Relaxed crystal structures

CoGa2VTe6 (P63/mmc), relaxed in r2SCAN+rVV10:
{"group": "P6_3/mmc", "cell": {"a": 3.957, "c": 39.717}, "sites": [["Co", "2a", 0, 0, 0], ["Ga", "4f", "1/3", "2/3", 0.0978], ["V", "2b", 0, 0, 0.25], ["Te", "4e", 0, 0, 0.1303], ["Te", "4f", "1/3", "2/3", 0.0322], ["Te", "4f", "1/3", "2/3", 0.7096]]}

CoGa2VTe6 (P-3m1), relaxed in r2SCAN+rVV10:
{"group": "P-3m1", "cell": {"a": 4.007, "c": 19.519}, "sites": [["V", "1a", 0, 0, 0], ["Co", "1b", 0, 0, 0.5], ["Te", "2d", "1/3", "2/3", 0.0764], ["Ga", "2d", "1/3", "2/3", 0.2078], ["Te", "2c", 0, 0, 0.2731], ["Te", "2d", "1/3", "2/3", 0.4397]]}

CoGa2VTe6 (P2/m), relaxed in r2SCAN+rVV10:
{"group": "P2/m", "cell": {"a": 5.54, "b": 4.067, "c": 23.376, "beta": 90.19}, "sites": [["Ga", "2m", 0.9072, 0, 0.0482], ["Te", "2n", 0.6241, 0.5, 0.0734], ["Te", "2m", 0.1791, 0, 0.146], ["V", "2n", 0.4716, 0.5, 0.1854], ["Te", "2m", 0.7702, 0, 0.2216], ["Te", "2n", 0.2521, 0.5, 0.2897], ["Co", "2m", 0.9686, 0, 0.3223], ["Te", "2n", 0.685, 0.5, 0.3555], ["Te", "2m", 0.116, 0, 0.4284], ["Ga", "2n", 0.4116, 0.5, 0.4514]]}

CoGa2VTe6 (P3m1), relaxed in r2SCAN+rVV10:
{"group": "P3m1", "cell": {"a": 3.887, "c": 20.271}, "sites": [["Ga", "1b", "1/3", "2/3", 0.0615], ["Ga", "1b", "1/3", "2/3", 0.9422], ["Te", "1a", 0, 0, 0.1275], ["Te", "1a", 0, 0, 0.8758], ["Te", "1b", "1/3", "2/3", 0.294], ["V", "1a", 0, 0, 0.3717], ["Te", "1c", "2/3", "1/3", 0.4505], ["Te", "1b", "1/3", "2/3", 0.5948], ["Co", "1a", 0, 0, 0.6564], ["Te", "1c", "2/3", "1/3", 0.7168]]}

CoGa2VTe6 (Pc), relaxed in r2SCAN+rVV10:
{"group": "Pc", "cell": {"a": 19.378, "b": 3.991, "c": 6.937, "beta": 90.29}, "sites": [["Co", "2a", 0, 0.2488, 0], ["Ga", "2a", 0.1912, 0.2508, 0.6693], ["Ga", "2a", 0.5032, 0.2465, 0.3413], ["V", "2a", 0.7124, 0.2676, 0.0045], ["Te", "2a", 0.0569, 0.2513, 0.6679], ["Te", "2a", 0.2572, 0.2492, 0.3373], ["Te", "2a", 0.4372, 0.2535, 0.6731], ["Te", "2a", 0.6352, 0.2349, 0.3387], ["Te", "2a", 0.791, 0.2229, 0.6806], ["Te", "2a", 0.9317, 0.2482, 0.3311]]}

CoGa2VTe6 (R-3m), relaxed in r2SCAN+rVV10:
{"group": "R-3m", "cell": {"a": 4.013, "c": 58.411}, "sites": [["V", "3a", 0, 0, 0], ["Co", "3b", 0, 0, 0.5], ["Te", "6c", 0, 0, 0.6921], ["Ga", "6c", 0, 0, 0.736], ["Te", "6c", 0, 0, 0.4244], ["Te", "6c", 0, 0, 0.8132]]}

CoGa2VTe6 (R-3m), relaxed in r2SCAN+rVV10:
{"group": "R-3m", "cell": {"a": 4.014, "c": 116.312}, "sites": [["Te", "6c", 0, 0, 0.6786], ["Co", "6c", 0, 0, 0.0223], ["Te", "6c", 0, 0, 0.3656], ["Te", "6c", 0, 0, 0.0601], ["Ga", "6c", 0, 0, 0.4044], ["Te", "6c", 0, 0, 0.4264], ["V", "6c", 0, 0, 0.1059], ["Te", "6c", 0, 0, 0.7853], ["Ga", "6c", 0, 0, 0.8072], ["Te", "6c", 0, 0, 0.1515]]}

CoGa2VTe6 (C2), relaxed in r2SCAN+rVV10:
{"group": "C2", "cell": {"a": 7.003, "b": 12.178, "c": 6.754, "beta": 114.49}, "sites": [["V", "2a", 0, 0.3333, 0], ["Co", "2a", 0, 0.6682, 0], ["Te", "4c", 0.7379, 0.0077, 0.2376], ["Te", "4c", 0.2947, 0.1829, 0.2383], ["Te", "4c", 0.2765, 0.8129, 0.2478], ["Ga", "4c", 0.1444, 0.0021, 0.3246]]}

CoGa2VTe6 (P3m1), relaxed in r2SCAN+rVV10:
{"group": "P3m1", "cell": {"a": 4.083, "c": 19.341}, "sites": [["V", "1a", 0, 0, 0], ["Te", "1b", "1/3", "2/3", 0.0756], ["Ga", "1b", "1/3", "2/3", 0.2078], ["Te", "1a", 0, 0, 0.2718], ["Te", "1b", "1/3", "2/3", 0.4534], ["Ga", "1a", 0, 0, 0.5179], ["Te", "1a", 0, 0, 0.6523], ["Co", "1b", "1/3", "2/3", 0.7175], ["Te", "1c", "2/3", "1/3", 0.7794], ["Te", "1c", "2/3", "1/3", 0.9266]]}

CoGa2VTe6 (P3m1), relaxed in r2SCAN+rVV10:
{"group": "P3m1", "cell": {"a": 4.006, "c": 38.992}, "sites": [["Te", "1c", "2/3", "1/3", 0.0365], ["V", "1a", 0, 0, 0.0731], ["Te", "1b", "1/3", "2/3", 0.1118], ["Ga", "1b", "1/3", "2/3", 0.1773], ["Te", "1a", 0, 0, 0.2099], ["Te", "1b", "1/3", "2/3", 0.3004], ["Ga", "1c", "2/3", "1/3", 0.3336], ["Ga", "1c", "2/3", "1/3", 0.3958], ["Te", "1b", "1/3", "2/3", 0.4289], ["Te", "1c", "2/3", "1/3", 0.5132], ["Co", "1b", "1/3", "2/3", 0.5429], ["Te", "1a", 0, 0, 0.5737], ["Te", "1c", "2/3", "1/3", 0.6453], ["Co", "1b", "1/3", "2/3", 0.6762], ["Te", "1a", 0, 0, 0.7059], ["Te", "1b", "1/3", "2/3", 0.7885], ["Ga", "1a", 0, 0, 0.8212], ["Te", "1a", 0, 0, 0.8871], ["V", "1b", "1/3", "2/3", 0.9259], ["Te", "1c", "2/3", "1/3", 0.9624]]}

CoGa2VTe6 (C2/m), relaxed in r2SCAN+rVV10:
{"group": "C2/m", "cell": {"a": 6.927, "b": 4.062, "c": 39.059, "beta": 92.72}, "sites": [["Co", "4i", 0.2142, 0, 0.0668], ["Ga", "4i", 0.0846, 0, 0.7847], ["Ga", "4i", 0.3546, 0, 0.5777], ["V", "4i", 0.2808, 0, 0.319], ["Te", "4i", 0.0666, 0, 0.719], ["Te", "4i", 0.1134, 0, 0.9007], ["Te", "4i", 0.2418, 0, 0.183], ["Te", "4i", 0.319, 0, 0.4546], ["Te", "4i", 0.3722, 0, 0.6432], ["Te", "4i", 0.4583, 0, 0.9617]]}

CoTe2 (R-3m), relaxed in r2SCAN+rVV10:
{"group": "R-3m", "cell": {"a": 3.775, "c": 18.149}, "sites": [["Co", "3a", 0, 0, 0], ["Te", "6c", 0, 0, 0.4044]]}

CoGa2VTe6 (P21/m), relaxed in r2SCAN+rVV10:
{"group": "P2_1/m", "cell": {"a": 7.078, "b": 4.113, "c": 19.272, "beta": 90.79}, "sites": [["Te", "2e", 0.2236, 0.25, 0.0763], ["Te", "2e", 0.7513, 0.75, 0.0726], ["V", "2e", 0.574, 0.25, 0.1392], ["Co", "2e", 0.0732, 0.75, 0.1433], ["Te", "2e", 0.9188, 0.25, 0.2111], ["Te", "2e", 0.4013, 0.75, 0.2118], ["Ga", "2e", 0.9107, 0.25, 0.3445], ["Ga", "2e", 0.4087, 0.75, 0.3453], ["Te", "2e", 0.5785, 0.25, 0.4087], ["Te", "2e", 0.078, 0.75, 0.4093]]}

CoGa2VTe6 (P-3m1), relaxed in HSE06+D3:
{"group": "P-3m1", "cell": {"a": 4.005, "c": 18.83}, "sites": [["V", "1a", 0, 0, 0], ["Co", "1b", 0, 0, 0.5], ["Te", "2d", "1/3", "2/3", 0.0768], ["Ga", "2d", "1/3", "2/3", 0.2107], ["Te", "2c", 0, 0, 0.2777], ["Te", "2d", "1/3", "2/3", 0.4385]]}

CoGa2VTe6 (P3m1), relaxed in HSE06+D3:
{"group": "P3m1", "cell": {"a": 4.078, "c": 18.767}, "sites": [["V", "1a", 0, 0, 0], ["Te", "1b", "1/3", "2/3", 0.0757], ["Ga", "1b", "1/3", "2/3", 0.21], ["Te", "1a", 0, 0, 0.2748], ["Te", "1b", "1/3", "2/3", 0.4474], ["Ga", "1a", 0, 0, 0.5126], ["Te", "1a", 0, 0, 0.6485], ["Co", "1b", "1/3", "2/3", 0.7157], ["Te", "1c", "2/3", "1/3", 0.781], ["Te", "1c", "2/3", "1/3", 0.9268]]}

CoGa2VTe6 (P2/m), relaxed in r2SCAN+rVV10:
{"group": "P2/m", "cell": {"a": 8.511, "b": 3.992, "c": 15.544, "beta": 94.31}, "sites": [["Co", "2m", 0.2217, 0, 0.133], ["Ga", "2m", 0.1041, 0, 0.2679], ["Ga", "2n", 0.4352, 0.5, 0.3504], ["V", "2n", 0.2797, 0.5, 0.8643], ["Te", "2m", 0.211, 0, 0.7496], ["Te", "2m", 0.3291, 0, 0.9833], ["Te", "2m", 0.3977, 0, 0.5774], ["Te", "2n", 0.0325, 0.5, 0.0963], ["Te", "2n", 0.1432, 0.5, 0.3865], ["Te", "2n", 0.4121, 0.5, 0.1806]]}
